Relaxed structures from a DFT study of interstitial H in amorphous In-Ga oxide (In:Ga = 3:1)

They can include metastable forms and reference structures, such as a clean host or a free molecule. Learned potentials proposed many of the starting structures, and made any amorphous part.

A periodic cell (Ga18HIn54O108, charge +1), relaxed in r2SCAN:
181
Lattice="13.2832 0 0 0 13.2832 0 0 0 13.2832" pbc="T T T"
O 6.925 4.72 0.013
O 13.224 0.36 0.101
In 10.873 2.047 0.145
In 0.711 2.603 0.141
O 5.107 2.307 0.252
O 3.988 4.795 0.288
O 13.045 5.175 0.333
O 5.75 7.527 0.338
O 12.918 11.032 0.341
O 10.274 11.393 0.254
In 12.289 7.202 0.893
O 5.286 12.666 0.967
Ga 9.348 12.769 1.172
Ga 11.401 10.125 1.319
In 3.822 1.043 1.423
In 9.528 5.371 1.365
Ga 8.365 8.842 1.406
O 2.202 12.926 1.448
O 3.047 8.779 1.461
O 12.251 2.854 1.586
In 6.601 3.424 1.626
O 6.824 9.806 1.614
O 10.531 0.747 1.735
O 7.463 1.53 1.683
In 2.888 10.954 1.847
O 8.562 7.127 2.011
O 1.7 3.168 2.069
In 5.133 8.477 2.076
In 0.165 12.534 2.082
In 3.226 4.718 2.351
O 12.229 8.698 2.4
O 9.739 9.589 2.392
In 13.046 4.646 2.513
O 1.419 5.881 2.531
O 11.281 5.971 2.483
In 6.384 11.623 2.532
O 8.151 4.479 2.694
O 4.948 3.594 2.831
O 11.745 11.419 2.758
O 8.508 12.317 2.811
O 4.009 6.622 2.928
O 4.585 10.543 2.898
O 1.215 10.9 2.944
In 2.113 7.752 3.063
In 11.62 1.855 3.335
O 3.375 1.15 3.422
O 0.011 0.644 3.725
In 7.906 1.01 3.697
In 7.553 6.201 3.744
In 10.684 7.847 3.67
O 6.224 7.905 3.832
In 9.988 11.156 3.9
In 1.625 2.286 4.048
O 6.112 13.114 3.981
In 13.099 10.017 4.089
O 9.788 1.959 4.262
O 12.858 3.404 4.307
O 0.653 8.13 4.423
O 3.534 8.636 4.514
Ga 4.423 0.218 4.587
Ga 4.601 7.052 4.683
O 8.811 7.743 4.802
Ga 4.394 10.252 4.806
H 10.451 0.22 4.908
O 7.074 2.527 4.901
In 5.12 3.511 4.91
O 2.969 3.906 4.866
O 5.713 5.583 4.915
O 11.214 9.646 4.937
O 6.267 10.409 4.875
Ga 7.337 8.868 5.18
O 3.663 11.951 5.223
O 11.403 6.782 5.34
O 10.849 12.696 5.287
O 8.702 10.412 5.442
In 8.98 3.403 5.516
O 8.284 5.313 5.54
O 0.275 11.286 5.75
In 13.069 0.051 5.93
O 4.545 1.581 5.864
O 8.236 0.245 5.993
O 1.467 1.469 6.013
In -0.001 7.158 6.11
In 7.216 11.737 6.209
O 3.534 6.715 6.319
O 11.749 1.639 6.535
In 12.428 3.647 6.49
O 0.599 5.198 6.475
In 9.729 6.544 6.561
O 6.505 7.96 6.621
In 2.606 4.888 6.737
O 4.277 9.784 6.727
In 10.304 10.028 6.763
In 6.647 1.589 6.898
O 10.48 4.433 6.882
In 6.54 5.809 6.886
Ga 3.042 1.688 6.967
O 5.897 3.763 6.978
Ga 3.073 8.378 7.058
O 1.261 8.674 7.067
In 9.966 0.662 7.225
O 5.765 12.802 7.217
Ga 0.569 10.421 7.338
In 3.848 11.802 7.333
O 8.69 2.419 7.453
O 10.088 8.256 7.778
O 7.467 10.454 7.944
O 3.097 3.242 7.95
O 9.927 11.761 7.951
O 12.179 10.008 8.145
O 13.031 12.691 8.051
O 3.166 0.337 8.177
O 8.295 5.967 8.176
O 12.568 6.895 8.152
In 5.829 9.172 8.31
O 2.013 11.077 8.274
O 12.986 3.765 8.64
In 9.172 4.086 8.666
O 5.411 5.806 8.729
O 5.874 1.71 8.821
Ga 11.629 8.302 8.807
O 3.751 8.366 8.855
Ga 0.149 5.55 9.039
In 5.412 3.654 9.091
O 2.061 5.452 9.096
O 4.796 11.104 9.191
Ga 8.445 11.332 9.161
In 1.421 13.097 9.196
O 10.694 0.773 9.328
In 11.537 11.909 9.311
O 7.796 13.023 9.445
In 5.656 13.083 9.479
O 6.924 8.185 9.801
In 12.086 2.306 9.939
In 2.059 3.353 9.869
O 7.344 4.239 9.902
Ga 7.195 6.289 9.862
O 0.84 1.644 10.029
In 3.856 6.56 9.96
In 3.011 10.248 10.007
O 10.354 3.694 10.336
O 11.412 8.535 10.562
O 4.043 3.529 10.684
O 9.478 11.231 10.679
In 9.094 0.544 10.839
O 12.965 5.74 10.811
O 2.414 12.271 10.773
O 1.453 9.34 10.974
O 8.627 6.244 11.132
O 12.492 11.567 11.062
O 5.676 6.376 11.23
O 5.347 13.248 11.512
O 4.372 9.425 11.569
O 6.798 10.617 11.728
In 8.25 4.062 11.772
O 2.985 6.822 11.799
In 9.895 7.803 11.782
In 6.316 8.537 11.788
O 7.998 1.952 11.865
In 12.888 9.521 11.862
O 12.335 2.806 12.026
O 1.809 3.862 12.012
In 11.503 4.762 11.955
O 10.717 0.44 12.119
In 1.226 5.896 12.269
Ga 8.562 10.92 12.302
In 4.967 11.414 12.372
Ga 3.687 3.228 12.494
Ga 11.879 12.346 12.649
In 1.831 12.847 12.618
In 2.634 8.739 12.657
O 8.511 9.023 12.804
In 6.584 0.838 13.024
O 2.622 1.624 12.977
Ga 5.427 5.816 12.97
O 10.63 6.329 13.044
O 0.67 7.86 13.078
O 2.986 11.008 13.063
O 8.122 12.627 13.072
O 9.816 3.826 13.221
O 11.313 8.879 13.156

A periodic cell (Ga18HIn54O108, charge +1), relaxed in HSE06:
181
Lattice="13.2832 0 0 0 13.2832 0 0 0 13.2832" pbc="T T T"
O 13.212 0.343 0.107
In 10.875 2.053 0.143
In 0.711 2.601 0.137
O 5.09 2.28 0.257
O 3.991 4.783 0.284
O 13.052 5.18 0.33
O 5.727 7.526 0.338
O 12.923 11.024 0.331
O 10.296 11.405 0.278
In 12.291 7.203 0.887
O 5.281 12.662 0.961
Ga 9.363 12.762 1.189
Ga 11.412 10.123 1.324
In 3.816 1.006 1.406
In 9.544 5.379 1.372
Ga 8.379 8.845 1.419
O 3.045 8.77 1.462
O 2.194 12.905 1.453
O 12.26 2.852 1.576
In 6.587 3.43 1.624
O 10.501 0.784 1.737
O 7.436 1.546 1.691
O 6.835 9.791 1.661
In 2.881 10.935 1.855
O 8.577 7.129 2.014
O 1.699 3.174 2.071
In 5.136 8.475 2.086
In 0.161 12.527 2.087
In 3.23 4.717 2.339
O 12.226 8.687 2.401
O 9.75 9.592 2.406
In 13.056 4.643 2.503
O 11.295 5.969 2.474
In 6.388 11.627 2.511
O 1.43 5.869 2.551
O 8.135 4.506 2.665
O 4.962 3.641 2.845
O 11.751 11.416 2.761
O 8.52 12.324 2.829
O 4.006 6.619 2.935
O 4.589 10.547 2.893
O 1.209 10.899 2.942
In 2.126 7.738 3.071
In 11.611 1.866 3.326
O 3.394 1.146 3.401
O 13.277 0.651 3.708
In 7.907 1.018 3.684
In 7.56 6.203 3.745
In 10.695 7.858 3.674
O 6.227 7.89 3.836
In 9.995 11.155 3.907
In 1.634 2.275 4.026
O 6.124 13.109 3.96
In 13.106 10.017 4.092
O 9.781 1.974 4.261
O 12.846 3.406 4.293
O 0.668 8.137 4.42
O 3.558 8.636 4.508
Ga 4.439 0.218 4.574
Ga 4.603 7.044 4.686
O 8.815 7.742 4.799
Ga 4.414 10.252 4.807
H 10.444 0.22 4.911
O 7.077 2.513 4.907
In 5.13 3.516 4.918
O 2.979 3.877 4.877
O 5.715 5.585 4.94
O 11.225 9.658 4.937
O 6.282 10.401 4.897
Ga 7.339 8.858 5.189
O 3.695 11.952 5.227
O 11.406 6.809 5.346
O 10.843 12.699 5.285
In 8.966 3.401 5.526
O 8.284 5.312 5.532
O 8.718 10.412 5.46
O 4.557 1.579 5.85
O 0.266 11.296 5.751
In 13.072 0.059 5.918
O 8.24 0.244 6.034
O 1.48 1.447 5.969
In 0.006 7.165 6.105
In 7.229 11.732 6.22
O 3.513 6.71 6.314
O 0.591 5.202 6.45
O 11.751 1.639 6.525
In 12.404 3.66 6.464
In 9.727 6.546 6.546
O 6.514 7.957 6.635
In 2.588 4.88 6.709
O 4.28 9.784 6.733
In 10.323 10.028 6.763
In 6.65 1.583 6.899
Ga 3.043 1.696 6.936
O 10.466 4.443 6.861
In 6.544 5.805 6.897
O 5.915 3.758 6.986
O 1.271 8.687 7.043
Ga 3.078 8.378 7.057
In 9.973 0.679 7.228
O 5.776 12.793 7.22
Ga 0.584 10.427 7.33
In 3.859 11.804 7.334
O 8.702 2.433 7.459
O 10.117 8.252 7.759
O 3.072 3.246 7.921
O 7.46 10.471 7.967
O 9.954 11.753 7.968
O 13.061 12.713 8.049
O 3.157 0.339 8.138
O 12.196 10.014 8.143
O 8.296 5.965 8.175
O 12.612 6.921 8.16
In 5.829 9.178 8.305
O 2.023 11.083 8.272
O 12.91 3.789 8.595
In 9.18 4.098 8.665
O 5.41 5.788 8.741
O 5.864 1.702 8.808
Ga 11.641 8.307 8.809
O 3.751 8.363 8.85
Ga 0.139 5.537 9.034
In 5.442 3.647 9.101
O 2.047 5.428 9.113
O 4.782 11.12 9.198
Ga 8.464 11.348 9.16
In 1.443 13.132 9.187
O 10.716 0.786 9.327
In 11.578 11.931 9.285
O 7.818 13.041 9.438
In 5.685 13.079 9.474
O 6.883 8.182 9.808
In 12.093 2.34 9.922
In 2.101 3.358 9.869
O 7.358 4.241 9.911
Ga 7.195 6.293 9.873
In 3.853 6.567 9.949
O 0.846 1.693 9.968
In 2.994 10.261 10.008
O 10.351 3.706 10.332
O 11.4 8.521 10.563
O 4.061 3.487 10.685
O 9.422 11.246 10.713
In 9.115 0.552 10.827
O 12.959 5.705 10.807
O 2.365 12.283 10.783
O 1.442 9.375 10.998
O 8.617 6.257 11.142
O 12.435 11.552 11.064
O 5.658 6.378 11.232
O 5.386 13.227 11.504
O 4.332 9.43 11.563
In 8.25 4.052 11.778
O 2.956 6.825 11.769
In 9.89 7.806 11.797
In 6.257 8.528 11.784
O 6.75 10.578 11.801
O 8.007 1.935 11.866
In 12.872 9.522 11.861
O 12.333 2.802 12.019
O 1.82 3.854 12.016
In 11.502 4.757 11.963
O 10.69 0.438 12.144
In 1.216 5.885 12.248
Ga 8.517 10.916 12.32
In 4.943 11.422 12.374
Ga 3.687 3.209 12.499
In 1.804 12.824 12.637
In 2.616 8.729 12.655
Ga 11.857 12.334 12.657
O 8.533 9.036 12.825
In 6.593 0.833 13.03
O 2.602 1.608 12.985
Ga 5.424 5.81 12.969
O 10.635 6.326 13.04
O 0.665 7.843 13.064
O 2.989 11.014 13.077
O 8.093 12.589 13.14
O 9.818 3.832 13.221
O 11.322 8.874 13.161
O 6.9 4.69 13.275

A periodic cell (Ga18HIn54O108, charge -1), relaxed in r2SCAN:
181
Lattice="13.2832 0 0 0 13.2832 0 0 0 13.2832" pbc="T T T"
In 10.851 2.068 0.058
In 0.697 2.578 0.066
O 6.922 4.774 0.113
O 5.067 2.319 0.24
O 10.247 11.484 0.237
O 7.853 12.371 0.18
O 3.949 4.785 0.272
O 12.966 5.236 0.294
O 12.859 11.1 0.291
O 5.667 7.534 0.416
In 12.185 7.276 0.812
O 5.091 12.704 0.937
Ga 9.319 12.781 1.237
In 9.475 5.441 1.291
Ga 11.343 10.189 1.311
In 3.666 1.177 1.417
O 2.115 12.98 1.4
O 12.294 2.845 1.54
O 3.052 8.809 1.48
Ga 8.34 8.862 1.532
O 10.526 0.793 1.659
O 7.419 1.456 1.727
In 6.637 3.368 1.65
O 6.804 9.801 1.78
O 1.927 2.952 1.949
In 2.924 11.049 1.87
In 0.11 12.535 1.998
O 8.593 7.149 2.11
In 5.107 8.532 2.163
In 3.247 4.649 2.336
O 12.197 8.73 2.347
In 6.407 11.744 2.348
In 12.944 4.7 2.445
O 11.234 6.009 2.427
O 9.736 9.659 2.434
O 1.432 5.77 2.479
O 8.18 4.483 2.696
O 4.969 3.545 2.831
O 1.181 10.904 2.836
O 11.72 11.471 2.762
O 4.003 6.552 2.939
O 4.612 10.649 2.928
O 8.583 12.336 2.916
In 2.135 7.673 2.999
In 11.623 1.846 3.326
O 3.35 1.062 3.444
O 0.001 0.62 3.663
In 10.667 7.876 3.665
In 7.933 0.97 3.751
In 7.562 6.194 3.77
O 6.233 7.871 3.877
O 6.126 13.088 3.924
In 1.625 2.257 4.001
In 13.142 9.983 4.026
In 10.052 11.233 4.02
O 9.778 2.037 4.161
O 12.924 3.432 4.196
O 0.685 8.081 4.344
O 3.617 8.636 4.403
Ga 4.465 0.177 4.562
Ga 4.614 7.02 4.68
O 8.829 7.737 4.826
Ga 4.449 10.248 4.821
O 7.085 2.538 4.871
In 5.142 3.476 4.912
O 2.995 3.856 4.866
O 11.295 9.587 4.909
O 5.716 5.541 4.951
O 6.299 10.367 5.01
Ga 7.379 8.85 5.244
O 11.414 6.728 5.283
O 3.73 11.939 5.284
In 9.014 3.478 5.395
O 8.773 10.368 5.517
O 8.292 5.349 5.569
O 0.469 11.22 5.66
O 10.992 12.33 5.74
In 13.098 13.236 5.823
O 8.255 0.188 5.913
O 1.51 1.411 5.948
O 4.617 1.536 5.855
In 13.281 7.165 6.052
O 11.855 1.682 6.229
O 3.542 6.709 6.291
In 7.315 11.665 6.314
In 12.463 3.686 6.401
O 0.64 5.211 6.366
In 9.773 6.583 6.592
In 2.626 4.874 6.723
O 6.545 7.916 6.673
O 4.276 9.738 6.737
In 10.51 10.224 6.753
In 10.113 0.669 6.895
In 6.726 1.58 6.878
Ga 3.067 1.668 6.896
O 10.53 4.455 6.852
In 6.567 5.778 6.92
O 5.944 3.71 7.012
O 1.29 8.646 7.02
Ga 3.089 8.34 7.084
O 8.788 2.407 7.223
Ga 0.673 10.422 7.286
O 5.887 12.794 7.299
In 3.951 11.794 7.371
O 10.19 8.352 7.705
O 3.132 3.211 7.91
O 13.22 12.696 7.939
O 3.257 0.356 8.144
O 12.604 6.903 8.099
O 12.31 10.048 8.139
O 7.435 10.448 8.067
O 8.339 5.926 8.199
O 9.898 11.627 8.234
In 5.826 9.14 8.324
O 2.098 11.06 8.255
O 13.122 3.773 8.556
In 9.174 3.987 8.633
O 5.416 5.763 8.748
Ga 11.693 8.343 8.776
O 6.148 1.651 8.897
O 3.742 8.319 8.871
O 2.105 5.461 9.024
Ga 0.185 5.574 9
O 10.892 0.835 9.081
In 5.457 3.573 9.1
O 4.816 11.072 9.226
In 11.681 12.08 9.173
In 1.539 13.129 9.163
Ga 8.541 11.004 9.394
H 8.627 2.249 9.493
In 5.872 12.98 9.519
In 2.063 3.369 9.818
In 12.145 2.39 9.878
Ga 7.196 6.282 9.889
O 6.853 8.16 9.852
O 0.879 1.644 10.011
O 7.32 4.28 9.956
In 3.869 6.515 9.99
In 2.995 10.189 9.986
O 7.904 12.62 10.04
O 10.517 3.846 10.228
O 11.534 8.374 10.55
In 9.084 0.962 10.558
O 4.044 3.529 10.646
O 13.037 5.706 10.771
O 2.412 12.232 10.769
O 9.293 10.267 10.88
O 1.398 9.361 10.963
O 12.368 11.587 11.011
O 8.581 6.318 11.174
O 5.639 6.353 11.292
O 5.312 13.271 11.487
O 4.276 9.405 11.57
In 9.785 8.035 11.685
In 8.166 4.092 11.828
O 2.939 6.846 11.793
In 12.831 9.566 11.815
In 11.458 4.869 11.884
In 6.228 8.506 11.853
O 6.612 10.571 11.875
O 10.568 0.477 11.979
O 12.317 2.859 11.982
O 1.812 3.88 11.984
O 7.988 1.979 12.095
In 1.207 5.906 12.288
In 4.802 11.457 12.325
Ga 8.374 10.843 12.412
Ga 3.671 3.217 12.455
Ga 11.752 12.392 12.579
In 1.74 12.832 12.581
In 2.564 8.763 12.68
O 2.588 1.589 12.834
In 6.533 0.786 13.045
Ga 5.391 5.827 13.044
O 10.551 6.45 12.964
O 8.362 8.96 12.971
O 0.632 7.885 13.088
O 11.243 8.987 13.111
O 2.872 10.999 13.082
O 9.83 3.892 13.165
O 13.135 0.395 13.28

A periodic cell (Ga18HIn54O108, charge -1), relaxed in HSE06:
181
Lattice="13.2832 0 0 0 13.2832 0 0 0 13.2832" pbc="T T T"
O 13.143 0.382 0.014
In 10.822 2.07 0.049
In 0.672 2.589 0.068
O 6.861 4.734 0.081
O 5.059 2.282 0.246
O 7.883 12.362 0.172
O 3.93 4.767 0.265
O 13.001 5.213 0.278
O 12.883 11.097 0.288
O 10.284 11.482 0.259
O 5.649 7.521 0.405
In 12.221 7.26 0.822
O 5.137 12.676 0.932
Ga 9.338 12.754 1.247
In 9.548 5.434 1.324
Ga 11.364 10.182 1.319
In 3.734 1.056 1.381
O 2.13 12.934 1.413
O 12.245 2.849 1.52
O 3.054 8.791 1.472
Ga 8.37 8.86 1.556
O 10.485 0.816 1.656
O 7.395 1.485 1.735
In 6.615 3.385 1.652
O 6.821 9.776 1.82
In 2.902 10.988 1.864
O 1.757 3.096 2.002
In 0.116 12.525 2.014
O 8.68 7.157 2.145
In 5.116 8.51 2.158
In 3.23 4.672 2.324
In 13.023 4.658 2.424
O 11.302 5.984 2.423
O 12.194 8.716 2.356
In 6.41 11.71 2.375
O 1.442 5.826 2.482
O 9.75 9.678 2.451
O 8.164 4.522 2.655
O 4.97 3.622 2.838
O 1.175 10.89 2.844
O 11.728 11.469 2.769
O 4.604 10.629 2.915
O 8.585 12.341 2.926
O 4.006 6.568 2.952
In 2.15 7.693 3.028
In 11.601 1.861 3.301
O 3.368 1.113 3.392
O 13.252 0.628 3.646
In 7.925 0.979 3.74
In 10.674 7.881 3.666
In 7.58 6.201 3.771
O 6.244 7.858 3.873
O 6.11 13.105 3.884
In 1.61 2.263 3.984
In 13.136 9.988 4.041
In 10.059 11.239 4.031
O 9.771 2.046 4.174
O 12.895 3.426 4.196
O 0.699 8.107 4.361
O 3.634 8.641 4.428
Ga 4.453 0.199 4.534
Ga 4.624 7.019 4.689
O 8.83 7.742 4.838
Ga 4.464 10.259 4.82
O 7.078 2.536 4.873
In 5.139 3.49 4.912
O 2.995 3.842 4.883
O 11.29 9.603 4.91
O 5.721 5.547 4.974
O 6.313 10.375 5.008
O 11.415 6.763 5.292
Ga 7.379 8.849 5.252
O 3.752 11.954 5.272
In 8.997 3.471 5.415
O 8.777 10.377 5.532
O 8.294 5.347 5.558
O 0.45 11.239 5.662
O 10.978 12.347 5.747
O 4.61 1.543 5.834
In 13.085 13.248 5.822
O 8.243 0.196 5.93
O 1.52 1.383 5.895
In 0.002 7.175 6.053
O 11.862 1.687 6.258
O 0.63 5.221 6.344
O 3.528 6.711 6.291
In 7.322 11.666 6.33
In 12.441 3.702 6.381
In 9.771 6.582 6.579
In 2.606 4.878 6.706
O 6.535 7.918 6.675
O 4.283 9.76 6.739
O 10.515 4.463 6.835
In 10.51 10.211 6.757
In 10.112 0.69 6.881
In 6.717 1.583 6.875
Ga 3.054 1.681 6.865
In 6.568 5.773 6.928
O 5.948 3.706 7.022
O 1.298 8.668 7.005
Ga 3.092 8.357 7.064
O 8.786 2.414 7.237
Ga 0.675 10.439 7.285
O 5.888 12.793 7.301
In 3.952 11.811 7.365
O 10.208 8.336 7.695
O 3.094 3.216 7.881
O 13.23 12.692 7.946
O 3.233 0.363 8.107
O 12.642 6.924 8.107
O 12.314 10.045 8.129
O 7.421 10.458 8.083
O 8.334 5.917 8.195
In 5.819 9.149 8.316
O 2.105 11.069 8.253
O 9.918 11.588 8.254
O 13.071 3.789 8.516
In 9.185 3.996 8.638
O 5.415 5.744 8.754
Ga 11.7 8.344 8.776
O 6.138 1.646 8.885
O 3.742 8.33 8.854
O 2.099 5.442 9.036
Ga 0.178 5.56 8.994
O 10.902 0.833 9.079
In 5.487 3.571 9.119
O 4.801 11.099 9.231
In 11.69 12.086 9.166
In 1.543 13.153 9.156
Ga 8.547 11.004 9.4
H 8.638 2.252 9.512
In 5.887 12.983 9.52
In 2.098 3.367 9.812
O 6.81 8.152 9.845
In 12.148 2.405 9.854
Ga 7.203 6.286 9.893
O 0.881 1.679 9.96
O 7.337 4.287 9.97
In 3.867 6.537 9.96
In 2.983 10.212 9.984
O 7.914 12.626 10.029
O 10.534 3.859 10.212
O 11.518 8.389 10.548
In 9.097 0.955 10.561
O 4.059 3.453 10.649
O 13.032 5.686 10.764
O 2.366 12.257 10.779
O 9.251 10.252 10.894
O 1.397 9.396 10.982
O 12.328 11.575 11.012
O 8.571 6.339 11.186
O 5.615 6.353 11.283
O 5.352 13.244 11.497
O 4.253 9.403 11.553
In 9.799 8.024 11.716
In 8.153 4.092 11.846
O 2.924 6.841 11.758
In 6.187 8.484 11.838
In 12.823 9.566 11.812
In 11.468 4.854 11.887
O 6.589 10.523 11.943
O 10.567 0.475 11.988
O 12.304 2.842 11.972
O 1.815 3.855 11.969
O 8.002 1.976 12.095
In 1.211 5.886 12.257
In 4.807 11.45 12.325
Ga 8.354 10.815 12.426
Ga 3.662 3.186 12.466
Ga 11.755 12.388 12.587
In 1.721 12.808 12.606
In 2.558 8.746 12.664
O 2.564 1.59 12.912
Ga 5.363 5.814 13.026
O 10.586 6.436 12.969
O 8.395 8.957 13.004
In 6.569 0.782 13.05
O 0.638 7.861 13.064
O 11.272 8.972 13.124
O 2.896 10.998 13.082
O 9.821 3.903 13.16

A periodic cell (Ga18HIn54O108, charge +1), relaxed in r2SCAN:
181
Lattice="13.2832 0 0 0 13.2832 0 0 0 13.2832" pbc="T T T"
O 13.245 0.385 0.026
O 6.948 4.735 0.03
In 10.874 2.042 0.145
In 0.716 2.606 0.116
O 5.141 2.305 0.242
O 4.004 4.787 0.285
O 13.032 5.175 0.293
O 10.22 11.417 0.268
O 5.763 7.517 0.37
O 12.759 11.143 0.535
In 12.279 7.214 0.849
O 5.223 12.664 0.952
Ga 11.298 10.079 1.198
Ga 9.293 12.799 1.197
In 9.541 5.394 1.34
In 3.841 1.07 1.438
Ga 8.352 8.854 1.424
O 2.223 12.939 1.421
O 3.044 8.775 1.458
O 12.257 2.828 1.592
In 6.634 3.398 1.62
O 10.562 0.715 1.716
O 7.51 1.509 1.663
O 6.817 9.8 1.67
In 2.882 10.957 1.847
In 0.204 12.598 2.024
O 1.711 3.156 2.05
O 8.686 7.178 2.077
In 5.13 8.483 2.095
In 3.244 4.693 2.338
O 12.179 8.778 2.329
O 9.742 9.696 2.346
O 11.323 5.991 2.434
In 13.064 4.635 2.47
O 1.442 5.869 2.462
In 6.365 11.655 2.488
O 8.153 4.519 2.666
O 4.958 3.547 2.814
O 4.028 6.599 2.932
O 4.577 10.548 2.906
O 1.177 10.925 2.907
O 8.494 12.321 2.852
In 2.148 7.714 3.053
O 11.752 11.72 3.097
O 3.334 1.139 3.426
In 11.604 1.856 3.389
In 10.686 7.821 3.642
O 0.004 0.634 3.718
In 7.914 1.005 3.715
In 7.569 6.212 3.75
O 6.229 7.902 3.849
H 11.806 12.283 3.897
O 6.066 13.167 3.887
In 1.611 2.289 4.05
In 9.851 11.114 3.967
In 13.136 9.978 4.086
O 9.745 2.065 4.179
O 12.897 3.427 4.277
O 0.629 8.068 4.355
O 3.546 8.624 4.518
Ga 4.412 0.22 4.573
Ga 4.626 7.037 4.684
O 8.815 7.748 4.781
O 11.23 9.579 4.843
Ga 4.419 10.248 4.814
O 7.081 2.54 4.902
In 5.135 3.498 4.901
O 2.983 3.895 4.863
O 5.732 5.56 4.912
O 6.289 10.417 4.897
Ga 7.357 8.866 5.221
O 3.693 11.95 5.244
O 11.405 6.71 5.288
In 8.993 3.434 5.505
O 8.711 10.35 5.547
O 8.294 5.338 5.551
O 10.956 12.327 5.616
O 0.391 11.224 5.749
O 8.217 0.197 5.887
O 4.572 1.572 5.859
O 1.491 1.432 6.006
In 13.098 13.268 5.952
In 13.273 7.126 6.069
O 11.784 1.643 6.322
O 3.581 6.69 6.319
In 7.24 11.693 6.288
In 12.428 3.654 6.443
O 0.624 5.189 6.472
In 9.737 6.617 6.549
O 6.516 7.948 6.641
In 2.631 4.877 6.736
O 4.297 9.777 6.731
In 10.538 10.281 6.701
In 10.055 0.558 6.937
In 6.69 1.584 6.886
Ga 3.061 1.684 6.947
O 10.492 4.448 6.87
In 6.56 5.798 6.888
O 5.925 3.746 6.99
Ga 3.118 8.35 7.047
O 1.301 8.616 7.03
Ga 0.66 10.356 7.333
In 3.898 11.807 7.347
O 5.814 12.821 7.257
O 8.764 2.348 7.403
O 10.161 8.404 7.627
O 3.138 3.232 7.944
O 7.423 10.486 8.034
O 12.562 6.892 8.103
O 9.912 11.767 8.102
O 13.07 12.772 8.077
O 3.228 0.354 8.177
O 8.338 5.985 8.172
O 12.278 10.051 8.179
In 5.84 9.159 8.332
O 2.054 11.082 8.268
O 12.979 3.756 8.582
In 9.194 4.065 8.616
O 5.443 5.795 8.741
Ga 11.622 8.328 8.725
O 6.066 1.693 8.874
O 3.768 8.347 8.853
Ga 0.152 5.542 8.982
In 5.456 3.618 9.09
O 2.072 5.446 9.073
O 10.775 0.826 9.247
O 4.809 11.101 9.204
In 1.486 13.127 9.18
Ga 8.501 11.201 9.285
In 11.59 11.982 9.326
In 5.745 13.053 9.503
O 7.851 12.871 9.721
Ga 7.202 6.285 9.846
O 6.929 8.175 9.824
In 12.146 2.329 9.917
In 2.105 3.369 9.864
O 7.379 4.238 9.875
O 0.897 1.666 10.035
In 3.877 6.545 9.967
In 3.03 10.236 9.997
O 10.316 3.62 10.327
O 11.455 8.379 10.497
In 9.159 0.865 10.643
O 4.083 3.532 10.678
O 9.483 10.764 10.747
O 12.976 5.67 10.764
O 2.421 12.258 10.762
O 1.448 9.335 10.932
O 8.623 6.247 11.122
O 12.449 11.535 11.12
O 5.677 6.368 11.247
O 5.296 13.257 11.509
O 4.344 9.406 11.573
In 9.849 7.859 11.717
In 12.857 9.458 11.719
In 8.249 4.105 11.767
O 2.968 6.823 11.787
In 6.299 8.524 11.809
O 6.735 10.595 11.775
O 7.981 1.995 11.862
In 11.485 4.769 11.934
O 12.328 2.807 12.012
O 1.835 3.862 12.001
O 10.627 0.437 12.094
In 1.216 5.884 12.232
Ga 8.505 10.912 12.318
In 4.919 11.417 12.368
Ga 3.717 3.225 12.488
In 2.606 8.739 12.65
In 1.869 12.893 12.588
Ga 11.81 12.369 12.67
O 8.47 8.99 12.843
In 6.59 0.815 12.987
O 2.651 1.64 12.975
Ga 5.441 5.813 12.99
O 10.613 6.367 13
O 0.637 7.87 13.021
O 11.309 8.899 13.043
O 2.929 10.991 13.057
O 9.833 3.839 13.208
O 7.998 12.53 13.207
